Relaxed structures from a DFT study of these cases:
- MoCl5 adsorbed on a full inhibitor layer of CF3COOH (bound by CF3COOH + OH* → C2O2F3* + H2O; 3.6 per nm²) on amorphous Al2O3 with 7.2 OH per nm²
- the reaction O-H* + MoCl5 → O-MoCl4* + HCl at a full inhibitor layer of CF3COOH (bound by CF3COOH + OH* → C2O2F3* + H2O; 3.6 per nm²) on amorphous Al2O3 with 7.2 OH per nm²
- MoCl5 adsorbed on a full inhibitor layer of CF3COOH (bound by CF3COOH + OH* → C2O2F3* + H2O; 3.6 per nm²), less one molecule per cell, on amorphous Al2O3 with 7.2 OH per nm²
- the reaction MoCl5 → MoCl4* + Cl* at a full inhibitor layer of CF3COOH (bound by CF3COOH + OH* → C2O2F3* + H2O; 3.6 per nm²), less one molecule per cell, on amorphous Al2O3 with 7.2 OH per nm²
- the reaction O-H* + MoCl5 → O-MoCl4* + HCl at a full inhibitor layer of CF3COOH (bound by CF3COOH + OH* → C2O2F3* + H2O; 3.6 per nm²), less one molecule per cell, on amorphous Al2O3 with 7.2 OH per nm²
- the reaction [C2F3O2]* + MoCl5 → Cl* + [C2F3O2]MoCl4* at a full inhibitor layer of CF3COOH (bound by CF3COOH + OH* → C2O2F3* + H2O; 3.6 per nm²), less one molecule per cell, on amorphous Al2O3 with 7.2 OH per nm²

They can include metastable forms and reference structures, such as a clean host or a free molecule. Learned potentials proposed many of the starting structures, and made any amorphous part.

A slab (Al36C6Cl5F9H11MoO64, net moment 1 μB), relaxed in r2SCAN+rVV10 with the first 52 atoms held:
132
Lattice="10.3634 0 0 -0.0736 10.699 0 0 0 30" pbc="T T F"
H 0.559 4.656 6
H 9.607 0.713 6.199
H 5.632 10.403 6.731
O 0.467 5.129 6.829
O 9.748 10.666 6.761
H 9.216 6.821 7.071
O 5.081 10.394 7.52
H 5.85 3.325 7.611
H 1.074 0.032 7.696
O 8.667 6.339 7.703
O 9.895 2.857 7.856
O 7.309 9.059 7.923
O 7.394 1.112 8.008
O 5.21 2.731 8.013
O 2.407 3.369 8.13
Al 9.449 4.684 8.081
Al 1.776 5.05 8.104
O 2.843 6.349 8.106
Al 8.641 10.293 8.097
O 1.708 0.529 8.281
Al 1.059 2.227 8.485
Al 5.694 1.061 8.626
O 7.882 4.029 8.639
O 9.609 8.793 8.656
Al 8.473 2.212 8.85
Al 5.698 9.097 8.78
Al 8.071 7.672 8.858
O 3.776 9.044 9.201
Al 3.864 3.176 9.336
O 0.419 4.942 9.326
O 9.387 0.712 9.424
Al 3.141 7.388 9.432
O 4.031 1.361 9.509
O 6.329 7.542 9.528
Al 2.936 10.63 9.5
O 5.972 10.427 9.972
Al 6.879 4.149 10.114
O 0.801 2.328 10.245
O 5.134 4.168 10.174
Al 10.305 8.272 10.16
O 1.593 7.613 10.329
O 9.011 7.104 10.36
O 7.605 2.534 10.503
O 2.728 4.054 10.619
Al 0.226 0.58 10.739
O 4.096 6.629 10.674
Al 0.954 4.024 10.781
O 1.936 10.629 10.955
O 7.274 5.504 11.122
Al 5.875 6.843 11.183
O 9.971 9.604 11.252
Al 4.009 4.947 11.604
Al 5.907 10.129 11.641
Al 8.889 5.928 11.694
O 10.047 4.541 11.932
Al 8.052 1.821 12.11
Al 2.01 7.284 12.059
O 6.391 8.445 12.17
O 9.757 1.272 12.283
O 4.399 10.526 12.5
O 6.877 0.582 12.586
O 2.495 5.665 12.565
O 5.23 5.99 12.631
O 0.291 7.453 12.621
Al 2.554 10.414 12.672
O 4.523 3.593 12.784
Al 10.112 9.162 12.902
O 2.756 8.547 13.037
O 2.322 1.467 13.201
O 7.676 3.154 13.199
O 8.631 5.964 13.486
O 0.897 10.238 13.573
Al 3.529 2.539 13.763
Al 6.041 3.363 13.781
Al 9.575 4.344 13.791
Al 7.095 8.448 13.831
Al 0.46 1.221 13.861
Al 5.363 0.216 14.026
O 8.839 8.642 13.979
Al 2.265 5.416 14.291
Al 5.164 6.155 14.34
Al 9.988 7.002 14.329
O 0.121 2.894 14.358
O 5.088 1.902 14.48
O 0.561 5.481 14.502
O 2.577 3.715 14.749
O 6.58 9.907 14.743
H 1.617 3.373 14.756
O 6.535 7.136 14.833
O 6.011 4.701 14.931
O 3.501 6.605 14.885
Al 2.807 8.357 14.896
O 3.827 9.98 14.92
O 0.996 8.026 15.101
O 9.132 0.923 15.192
O 8.659 4.205 15.418
Al 7.562 5.635 15.442
O 1.54 1.099 15.698
Al 9.318 2.613 15.835
H 3.684 10.355 15.801
Al 7.916 10.449 15.79
O 9.017 6.791 15.879
H 0.724 8.594 15.867
H 8.669 8.246 16.38
H 9.521 6.398 16.606
C 1.345 1.749 16.733
O 2.893 8.527 16.795
O 8.337 9.063 16.848
O 6.941 0.681 16.978
O 0.356 2.482 17.021
O 8.156 2.522 17.334
O 0.894 9.401 17.326
F 3.499 1.015 17.428
C 7.244 1.73 17.608
C 1.999 8.946 17.609
Cl 6.934 5.855 17.674
C 2.436 1.751 17.819
Cl 5.631 8.691 17.867
F 2.851 2.999 18.031
F 5.507 3.066 18.421
Mo 7.64 8.229 18.692
C 6.358 2.111 18.815
Cl 9.623 7.102 18.856
F 1.979 1.251 18.963
C 2.385 8.82 19.109
F 5.655 1.073 19.261
F 2.759 7.561 19.379
F 3.407 9.633 19.421
Cl 8.363 10.142 19.635
F 7.105 2.586 19.807
F 1.363 9.136 19.899
Cl 6.833 7.441 20.649

A slab (Al36C6F9H11O64), relaxed in r2SCAN+rVV10 with the first 52 atoms held:
126
Lattice="10.3634 0 0 -0.0736 10.699 0 0 0 27.5" pbc="T T F"
H 0.559 4.656 6
H 9.607 0.713 6.199
H 5.632 10.403 6.731
O 0.467 5.129 6.829
O 9.748 10.666 6.761
H 9.216 6.821 7.071
O 5.081 10.394 7.52
H 5.85 3.325 7.611
H 1.074 0.032 7.696
O 8.667 6.339 7.703
O 9.895 2.857 7.856
O 7.309 9.059 7.923
O 7.394 1.112 8.008
O 5.21 2.731 8.013
O 2.407 3.369 8.13
Al 9.449 4.684 8.081
Al 1.776 5.05 8.104
O 2.843 6.349 8.106
Al 8.641 10.293 8.097
O 1.708 0.529 8.281
Al 1.059 2.227 8.485
Al 5.694 1.061 8.626
O 7.882 4.029 8.639
O 9.609 8.793 8.656
Al 8.473 2.212 8.85
Al 5.698 9.097 8.78
Al 8.071 7.672 8.858
O 3.776 9.044 9.201
Al 3.864 3.176 9.336
O 0.419 4.942 9.326
O 9.387 0.712 9.424
Al 3.141 7.388 9.432
O 4.031 1.361 9.509
O 6.329 7.542 9.528
Al 2.936 10.63 9.5
O 5.972 10.427 9.972
Al 6.879 4.149 10.114
O 0.801 2.328 10.245
O 5.134 4.168 10.174
Al 10.305 8.272 10.16
O 1.593 7.613 10.329
O 9.011 7.104 10.36
O 7.605 2.534 10.503
O 2.728 4.054 10.619
Al 0.226 0.58 10.739
O 4.096 6.629 10.674
Al 0.954 4.024 10.781
O 1.936 10.629 10.955
O 7.274 5.504 11.122
Al 5.875 6.843 11.183
O 9.971 9.604 11.252
Al 4.009 4.947 11.604
Al 5.887 10.123 11.639
Al 8.89 5.936 11.696
O 10.061 4.558 11.939
Al 8.032 1.813 12.11
Al 1.99 7.277 12.07
O 6.373 8.447 12.175
O 9.746 1.283 12.277
O 4.387 10.529 12.502
O 6.87 0.558 12.591
O 2.487 5.658 12.566
O 5.234 5.976 12.623
O 0.284 7.437 12.659
Al 2.542 10.414 12.679
O 4.5 3.599 12.799
Al 10.103 9.143 12.895
O 2.741 8.543 13.045
O 2.313 1.455 13.226
O 7.618 3.141 13.168
O 8.621 5.943 13.493
O 0.879 10.231 13.561
Al 3.514 2.537 13.778
Al 6.018 3.358 13.785
Al 9.682 4.36 13.783
Al 7.083 8.491 13.841
Al 0.424 1.205 13.865
O 8.824 8.623 13.94
Al 5.37 0.221 14.028
Al 2.264 5.413 14.297
Al 5.147 6.157 14.328
O 0.198 2.908 14.354
O 5.078 1.905 14.488
O 0.562 5.515 14.519
Al 9.974 7.049 14.452
H 1.613 3.362 14.76
O 2.582 3.718 14.772
O 6.504 7.152 14.797
O 6.595 9.934 14.778
O 6.05 4.727 14.924
O 3.5 6.591 14.878
Al 2.817 8.357 14.894
O 3.843 9.974 14.912
O 9.135 1 15.128
Al 7.661 5.661 15.103
O 1.014 8.041 15.172
O 8.679 4.201 15.338
O 1.495 1.007 15.738
Al 9.353 2.655 15.822
H 3.758 10.293 15.822
Al 7.953 10.514 15.788
O 8.882 6.755 15.918
H 0.81 8.343 16.098
H 8.631 7.615 16.343
C 1.333 1.687 16.758
O 3.066 8.479 16.764
O 8.581 9.244 16.772
O 6.938 0.753 16.968
O 0.386 2.486 17.02
O 8.18 2.582 17.305
H 9.346 9.339 17.345
F 3.521 1.018 17.389
C 7.232 1.82 17.562
C 2.249 8.611 17.735
O 1.031 8.767 17.675
C 2.39 1.568 17.875
F 5.448 3.185 18.198
F 2.689 2.754 18.389
C 6.302 2.28 18.705
F 1.937 0.776 18.853
C 2.942 8.525 19.116
F 5.607 1.272 19.217
F 3.985 9.363 19.178
F 3.401 7.276 19.3
F 7.003 2.858 19.676
F 2.106 8.815 20.107

A slab (Al36C6Cl5F9H11MoO64, net moment 1 μB), relaxed in r2SCAN+rVV10 with the first 52 atoms held:
132
Lattice="10.3634 0 0 -0.0736 10.699 0 0 0 30" pbc="T T F"
H 0.559 4.656 6
H 9.607 0.713 6.199
H 5.632 10.403 6.731
O 0.467 5.129 6.829
O 9.748 10.666 6.761
H 9.216 6.821 7.071
O 5.081 10.394 7.52
H 5.85 3.325 7.611
H 1.074 0.032 7.696
O 8.667 6.339 7.703
O 9.895 2.857 7.856
O 7.309 9.059 7.923
O 7.394 1.112 8.008
O 5.21 2.731 8.013
O 2.407 3.369 8.13
Al 9.449 4.684 8.081
Al 1.776 5.05 8.104
O 2.843 6.349 8.106
Al 8.641 10.293 8.097
O 1.708 0.529 8.281
Al 1.059 2.227 8.485
Al 5.694 1.061 8.626
O 7.882 4.029 8.639
O 9.609 8.793 8.656
Al 8.473 2.212 8.85
Al 5.698 9.097 8.78
Al 8.071 7.672 8.858
O 3.776 9.044 9.201
Al 3.864 3.176 9.336
O 0.419 4.942 9.326
O 9.387 0.712 9.424
Al 3.141 7.388 9.432
O 4.031 1.361 9.509
O 6.329 7.542 9.528
Al 2.936 10.63 9.5
O 5.972 10.427 9.972
Al 6.879 4.149 10.114
O 0.801 2.328 10.245
O 5.134 4.168 10.174
Al 10.305 8.272 10.16
O 1.593 7.613 10.329
O 9.011 7.104 10.36
O 7.605 2.534 10.503
O 2.728 4.054 10.619
Al 0.226 0.58 10.739
O 4.096 6.629 10.674
Al 0.954 4.024 10.781
O 1.936 10.629 10.955
O 7.274 5.504 11.122
Al 5.875 6.843 11.183
O 9.971 9.604 11.252
Al 4.009 4.947 11.604
Al 5.913 10.12 11.643
Al 8.889 5.92 11.672
O 10.049 4.543 11.922
Al 8.051 1.824 12.112
Al 2.015 7.298 12.062
O 6.404 8.44 12.189
O 9.753 1.266 12.277
O 4.417 10.53 12.512
O 6.888 0.567 12.605
O 2.49 5.676 12.559
O 5.227 5.99 12.63
O 0.328 7.501 12.667
Al 2.564 10.432 12.674
O 4.53 3.582 12.771
Al 10.117 9.184 12.909
O 2.771 8.563 13.036
O 2.325 1.47 13.211
O 7.669 3.154 13.192
O 8.662 6.024 13.43
O 0.906 10.252 13.586
Al 3.54 2.539 13.763
Al 6.041 3.365 13.78
Al 9.558 4.396 13.789
Al 0.442 1.235 13.861
Al 7.107 8.414 13.86
Al 5.435 0.216 14.027
O 8.853 8.686 14.02
O 0.13 2.933 14.323
Al 2.251 5.426 14.285
Al 5.163 6.145 14.34
Al 9.956 7.02 14.349
O 5.101 1.894 14.48
O 0.551 5.514 14.522
H 1.594 3.385 14.688
O 2.563 3.724 14.707
O 6.653 9.899 14.792
O 5.97 4.683 14.935
O 3.494 6.613 14.877
O 6.517 7.122 14.867
Al 2.834 8.361 14.865
O 3.872 9.963 14.924
O 9.213 0.955 15.152
O 1.024 8.041 15.171
O 8.643 4.231 15.398
Al 7.464 5.589 15.644
O 1.558 1.117 15.758
Al 9.346 2.659 15.812
H 3.773 10.33 15.813
Al 8.091 10.397 15.755
O 8.944 6.796 15.896
H 0.753 8.484 15.991
H 8.793 8.212 16.456
H 9.466 6.41 16.624
C 1.407 1.873 16.728
O 3.037 8.529 16.793
O 8.866 9.152 16.842
O 0.431 2.641 16.971
O 7.157 0.513 17.072
O 8.16 2.504 17.265
F 3.261 3.104 17.462
F 3.432 0.939 17.574
C 7.395 1.608 17.649
C 2.582 1.986 17.727
Cl 6.808 5.647 17.721
C 2.371 8.846 17.796
O 1.146 9.13 17.812
Cl 10.233 6.668 18.558
F 5.546 2.616 18.698
Mo 9.582 8.895 18.823
F 4.465 9.036 18.894
Cl 9.822 0.466 18.951
C 6.629 1.881 18.965
F 2.19 2.013 18.992
C 3.163 8.899 19.129
Cl 7.515 8.507 19.428
F 6.234 0.738 19.532
F 7.397 2.543 19.823
F 2.965 7.76 19.8
F 2.756 9.923 19.879
Cl 0.106 8.766 20.905

A slab (Al36C6Cl5F9H11MoO64, net moment 1 μB), relaxed in r2SCAN+rVV10 with the first 52 atoms held:
132
Lattice="10.3634 0 0 -0.0736 10.699 0 0 0 30" pbc="T T F"
H 0.559 4.656 6
H 9.607 0.713 6.199
H 5.632 10.403 6.731
O 0.467 5.129 6.829
O 9.748 10.666 6.761
H 9.216 6.821 7.071
O 5.081 10.394 7.52
H 5.85 3.325 7.611
H 1.074 0.032 7.696
O 8.667 6.339 7.703
O 9.895 2.857 7.856
O 7.309 9.059 7.923
O 7.394 1.112 8.008
O 5.21 2.731 8.013
O 2.407 3.369 8.13
Al 9.449 4.684 8.081
Al 1.776 5.05 8.104
O 2.843 6.349 8.106
Al 8.641 10.293 8.097
O 1.708 0.529 8.281
Al 1.059 2.227 8.485
Al 5.694 1.061 8.626
O 7.882 4.029 8.639
O 9.609 8.793 8.656
Al 8.473 2.212 8.85
Al 5.698 9.097 8.78
Al 8.071 7.672 8.858
O 3.776 9.044 9.201
Al 3.864 3.176 9.336
O 0.419 4.942 9.326
O 9.387 0.712 9.424
Al 3.141 7.388 9.432
O 4.031 1.361 9.509
O 6.329 7.542 9.528
Al 2.936 10.63 9.5
O 5.972 10.427 9.972
Al 6.879 4.149 10.114
O 0.801 2.328 10.245
O 5.134 4.168 10.174
Al 10.305 8.272 10.16
O 1.593 7.613 10.329
O 9.011 7.104 10.36
O 7.605 2.534 10.503
O 2.728 4.054 10.619
Al 0.226 0.58 10.739
O 4.096 6.629 10.674
Al 0.954 4.024 10.781
O 1.936 10.629 10.955
O 7.274 5.504 11.122
Al 5.875 6.843 11.183
O 9.971 9.604 11.252
Al 4.009 4.947 11.604
Al 5.911 10.132 11.636
Al 8.89 5.925 11.698
O 10.03 4.522 11.923
Al 8.054 1.821 12.113
Al 2.002 7.264 12.055
O 6.385 8.454 12.165
O 9.766 1.281 12.282
O 4.397 10.541 12.472
O 6.882 0.576 12.598
O 2.498 5.655 12.58
O 5.239 5.985 12.626
O 0.275 7.441 12.607
Al 2.563 10.401 12.671
O 4.536 3.601 12.791
Al 10.109 9.159 12.906
O 2.757 8.54 13.008
O 2.331 1.482 13.2
O 7.686 3.156 13.205
O 8.606 5.935 13.497
O 0.902 10.246 13.555
Al 0.529 1.247 13.807
Al 3.537 2.559 13.767
Al 6.053 3.382 13.796
Al 9.554 4.302 13.79
Al 7.094 8.477 13.822
Al 5.33 0.232 14.007
O 8.83 8.638 13.965
Al 2.251 5.426 14.324
Al 5.173 6.163 14.334
Al 9.988 6.979 14.32
O 0.068 2.844 14.395
O 0.535 5.44 14.433
O 5.091 1.915 14.485
H 1.651 3.374 14.847
O 2.591 3.716 14.771
O 6.541 7.155 14.802
O 6.497 9.896 14.766
O 6.035 4.725 14.947
O 3.518 6.61 14.864
Al 2.814 8.354 14.862
O 3.741 10.042 14.854
O 1.021 7.992 15.056
O 8.953 0.916 15.294
O 8.645 4.206 15.439
Al 7.616 5.678 15.371
O 1.46 1.037 15.713
H 3.534 10.442 15.713
Al 9.237 2.589 15.86
O 9.069 6.749 15.889
Al 7.722 10.503 15.88
H 0.778 8.348 15.958
H 8.788 7.604 16.243
O 2.977 8.527 16.738
C 1.233 1.64 16.775
H 0.213 5.812 16.912
O 8.077 9.071 16.955
O 6.776 0.696 17.107
O 0.246 2.368 17.069
O 8.009 2.557 17.343
Cl 1.356 5.476 17.433
F 3.387 0.905 17.46
O 0.874 8.851 17.464
C 2.078 8.66 17.634
C 7.097 1.789 17.666
Cl 6.808 6.315 17.682
C 2.27 1.52 17.909
F 2.618 2.716 18.369
F 5.345 3.159 18.368
Mo 7.939 8.385 18.604
C 6.209 2.249 18.843
F 1.768 0.804 18.915
C 2.626 8.571 19.079
F 3.235 7.394 19.274
F 3.525 9.543 19.292
F 5.523 1.239 19.37
Cl 9.416 7.012 19.532
Cl 8.865 10.259 19.55
F 6.947 2.815 19.791
Cl 6.162 8.561 19.92
F 1.658 8.7 19.98

A slab (Al36C6Cl4F9H10MoO64, net moment 1 μB), relaxed in r2SCAN+rVV10 with the first 52 atoms held:
130
Lattice="10.3634 0 0 -0.0736 10.699 0 0 0 30" pbc="T T F"
H 0.559 4.656 6
H 9.607 0.713 6.199
H 5.632 10.403 6.731
O 0.467 5.129 6.829
O 9.748 10.666 6.761
H 9.216 6.821 7.071
O 5.081 10.394 7.52
H 5.85 3.325 7.611
H 1.074 0.032 7.696
O 8.667 6.339 7.703
O 9.895 2.857 7.856
O 7.309 9.059 7.923
O 7.394 1.112 8.008
O 5.21 2.731 8.013
O 2.407 3.369 8.13
Al 9.449 4.684 8.081
Al 1.776 5.05 8.104
O 2.843 6.349 8.106
Al 8.641 10.293 8.097
O 1.708 0.529 8.281
Al 1.059 2.227 8.485
Al 5.694 1.061 8.626
O 7.882 4.029 8.639
O 9.609 8.793 8.656
Al 8.473 2.212 8.85
Al 5.698 9.097 8.78
Al 8.071 7.672 8.858
O 3.776 9.044 9.201
Al 3.864 3.176 9.336
O 0.419 4.942 9.326
O 9.387 0.712 9.424
Al 3.141 7.388 9.432
O 4.031 1.361 9.509
O 6.329 7.542 9.528
Al 2.936 10.63 9.5
O 5.972 10.427 9.972
Al 6.879 4.149 10.114
O 0.801 2.328 10.245
O 5.134 4.168 10.174
Al 10.305 8.272 10.16
O 1.593 7.613 10.329
O 9.011 7.104 10.36
O 7.605 2.534 10.503
O 2.728 4.054 10.619
Al 0.226 0.58 10.739
O 4.096 6.629 10.674
Al 0.954 4.024 10.781
O 1.936 10.629 10.955
O 7.274 5.504 11.122
Al 5.875 6.843 11.183
O 9.971 9.604 11.252
Al 4.009 4.947 11.604
Al 5.916 10.125 11.642
Al 8.885 5.938 11.705
O 10.057 4.561 11.941
Al 8.056 1.819 12.103
Al 1.997 7.282 12.068
O 6.4 8.434 12.167
O 9.767 1.283 12.273
O 4.405 10.505 12.505
O 6.9 0.567 12.579
O 2.483 5.663 12.567
O 5.227 5.989 12.631
O 0.277 7.453 12.64
Al 2.555 10.406 12.668
O 4.522 3.584 12.771
Al 10.114 9.165 12.901
O 2.745 8.541 13.052
O 2.332 1.462 13.181
O 7.663 3.144 13.184
O 8.626 5.963 13.515
O 0.9 10.242 13.564
Al 0.474 1.228 13.843
Al 3.528 2.537 13.758
Al 6.034 3.337 13.76
Al 9.635 4.364 13.789
Al 7.095 8.43 13.827
Al 5.345 0.192 14.044
O 8.837 8.659 13.988
O 0.196 2.921 14.337
Al 2.266 5.418 14.298
Al 5.158 6.142 14.341
Al 9.97 7.049 14.384
O 5.085 1.886 14.468
O 0.561 5.523 14.534
H 1.614 3.37 14.721
O 2.586 3.72 14.736
O 6.601 9.898 14.728
O 6.547 7.109 14.821
O 6.016 4.68 14.908
O 3.503 6.596 14.884
Al 2.808 8.348 14.918
O 3.853 9.956 14.939
O 9.212 0.964 15.111
O 0.981 8.058 15.137
Al 7.583 5.585 15.339
O 8.695 4.177 15.385
O 1.607 1.102 15.677
Al 7.984 10.495 15.66
Al 9.4 2.625 15.834
H 3.752 10.297 15.84
O 8.965 6.758 15.94
H 0.733 8.626 15.912
H 9.533 6.239 16.54
C 1.436 1.762 16.709
O 2.94 8.473 16.794
O 8.612 9.239 16.781
O 7.029 0.672 16.901
O 0.446 2.495 17.003
O 8.26 2.48 17.339
F 3.594 1.013 17.381
O 1.008 9.458 17.366
C 7.355 1.673 17.595
C 2.088 8.938 17.63
Cl 7.078 5.67 17.681
Cl 5.828 8.44 17.718
C 2.556 1.789 17.767
F 3.007 3.037 17.9
Mo 8.066 7.977 17.876
F 5.672 2.949 18.607
Cl 9.891 6.777 18.714
F 2.126 1.356 18.945
C 6.524 1.947 18.869
C 2.518 8.801 19.113
F 5.828 0.881 19.238
F 2.9 7.545 19.373
F 3.553 9.615 19.373
Cl 8.027 9.071 19.848
F 7.325 2.316 19.865
F 1.524 9.123 19.933

A slab (Al36C6Cl5F9H11MoO64, net moment 1 μB), relaxed in r2SCAN+rVV10 with the first 52 atoms held:
132
Lattice="10.3634 0 0 -0.0736 10.699 0 0 0 30" pbc="T T F"
H 0.559 4.656 6
H 9.607 0.713 6.199
H 5.632 10.403 6.731
O 0.467 5.129 6.829
O 9.748 10.666 6.761
H 9.216 6.821 7.071
O 5.081 10.394 7.52
H 5.85 3.325 7.611
H 1.074 0.032 7.696
O 8.667 6.339 7.703
O 9.895 2.857 7.856
O 7.309 9.059 7.923
O 7.394 1.112 8.008
O 5.21 2.731 8.013
O 2.407 3.369 8.13
Al 9.449 4.684 8.081
Al 1.776 5.05 8.104
O 2.843 6.349 8.106
Al 8.641 10.293 8.097
O 1.708 0.529 8.281
Al 1.059 2.227 8.485
Al 5.694 1.061 8.626
O 7.882 4.029 8.639
O 9.609 8.793 8.656
Al 8.473 2.212 8.85
Al 5.698 9.097 8.78
Al 8.071 7.672 8.858
O 3.776 9.044 9.201
Al 3.864 3.176 9.336
O 0.419 4.942 9.326
O 9.387 0.712 9.424
Al 3.141 7.388 9.432
O 4.031 1.361 9.509
O 6.329 7.542 9.528
Al 2.936 10.63 9.5
O 5.972 10.427 9.972
Al 6.879 4.149 10.114
O 0.801 2.328 10.245
O 5.134 4.168 10.174
Al 10.305 8.272 10.16
O 1.593 7.613 10.329
O 9.011 7.104 10.36
O 7.605 2.534 10.503
O 2.728 4.054 10.619
Al 0.226 0.58 10.739
O 4.096 6.629 10.674
Al 0.954 4.024 10.781
O 1.936 10.629 10.955
O 7.274 5.504 11.122
Al 5.875 6.843 11.183
O 9.971 9.604 11.252
Al 4.009 4.947 11.604
Al 5.908 10.143 11.644
Al 8.881 5.934 11.708
O 10.059 4.57 11.945
Al 8.065 1.816 12.102
Al 1.993 7.29 12.079
O 6.378 8.438 12.149
O 9.78 1.3 12.227
O 4.412 10.532 12.522
O 6.922 0.555 12.579
O 2.473 5.662 12.559
O 5.233 5.983 12.621
O 0.285 7.495 12.717
Al 2.563 10.417 12.682
O 4.517 3.601 12.801
Al 10.114 9.188 12.904
O 2.768 8.542 13.047
O 2.323 1.47 13.229
O 7.677 3.117 13.221
O 8.662 6.021 13.509
O 0.915 10.248 13.557
Al 0.456 1.244 13.803
Al 3.534 2.539 13.785
Al 6.046 3.344 13.795
Al 9.632 4.4 13.82
Al 7.018 8.425 13.811
O 8.764 8.866 14.002
Al 5.361 0.204 14.075
O 0.135 2.921 14.341
Al 2.281 5.394 14.29
Al 5.163 6.111 14.331
O 5.087 1.896 14.478
O 0.587 5.487 14.547
Al 10.041 7.003 14.465
H 1.645 3.355 14.835
O 2.595 3.707 14.785
O 6.494 7.132 14.821
O 6.584 9.898 14.762
O 9.245 0.885 14.852
O 6.034 4.689 14.927
O 3.512 6.567 14.86
Al 2.845 8.337 14.897
O 3.813 9.996 14.925
O 1.039 8.047 15.194
Al 8.283 10.183 15.294
O 8.655 4.22 15.416
Al 7.588 5.671 15.458
Al 9.156 2.53 15.627
H 3.72 10.297 15.841
O 1.454 1.075 15.864
O 8.952 6.855 15.898
H 0.884 8.211 16.17
H 8.749 7.655 16.43
O 7.558 1.906 16.458
O 3.158 8.418 16.746
O 8.569 9.399 16.791
C 0.971 1.532 16.904
O 10.277 2.227 17.046
F 5.47 0.499 17.185
F 4.714 2.517 17.482
H 9.22 9.621 17.46
C 7.046 2.248 17.557
Cl 6.657 5.938 17.613
O 1.145 8.466 17.743
C 2.374 8.424 17.753
C 5.655 1.643 17.866
F 2.772 0.497 18.081
C 1.673 1.253 18.252
O 7.549 3.017 18.385
Cl 9.659 5.114 18.505
F 2.041 2.393 18.837
F 0.844 0.599 19.071
C 3.113 8.319 19.108
F 4.278 8.973 19.089
F 5.513 1.387 19.157
F 3.367 7.021 19.355
Mo 7.714 4.752 19.589
Cl 5.534 4.402 20.12
F 2.374 8.8 20.104
Cl 7.843 6.66 20.771
Cl 8.555 3.465 21.242
